Relaxed structures from a DFT study of gaseous GeMe2(NH2); name: amidodimethylgermanium

They can include metastable forms and fragments. An ion may have rearranged or come apart. Learned potentials proposed many of the starting structures.

The neutral form of GeMe2(NH2) (2 C, 1 Ge, 8 H and 1 N atoms, doublet), relaxed in ωB97X-D3(BJ):
12
pbc="F F F"
Ge -0.039 -0.588 -0.39
C 0.493 -0.83 1.487
H 0.694 0.151 1.926
H -0.305 -1.317 2.049
H 1.394 -1.442 1.562
C -1.564 0.645 -0.528
H -1.306 1.581 -0.027
H -1.803 0.856 -1.571
H -2.446 0.215 -0.05
N 1.38 0.298 -1.186
H 1.228 0.603 -2.138
H 2.274 -0.171 -1.134

The cation of GeMe2(NH2) (2 C, 1 Ge, 8 H and 1 N atoms, charge +1, singlet), relaxed in ωB97X-D3(BJ):
12
pbc="F F F"
Ge 0.096 -0.005 -0.095
C 0.495 -0.849 1.57
H 0.457 -0.101 2.365
H -0.263 -1.608 1.779
H 1.482 -1.309 1.543
C -1.531 0.885 -0.552
H -1.731 1.666 0.185
H -1.465 1.321 -1.548
H -2.352 0.165 -0.517
N 1.341 -0.046 -1.319
H 1.236 0.376 -2.23
H 2.236 -0.494 -1.183

The anion of GeMe2(NH2) (2 C, 1 Ge, 8 H and 1 N atoms, charge -1, singlet), relaxed in ωB97X-D3(BJ):
12
pbc="F F F"
Ge -0.971 0.077 -0.551
C -0.165 -1.686 0.059
H 0.613 -1.516 0.815
H -0.934 -2.332 0.497
H 0.288 -2.217 -0.788
C 0.839 0.934 -0.986
H 1.283 0.476 -1.879
H 1.543 0.806 -0.15
H 0.725 2.007 -1.18
N -1.204 0.792 1.25
H -0.309 0.989 1.694
H -1.708 1.671 1.218
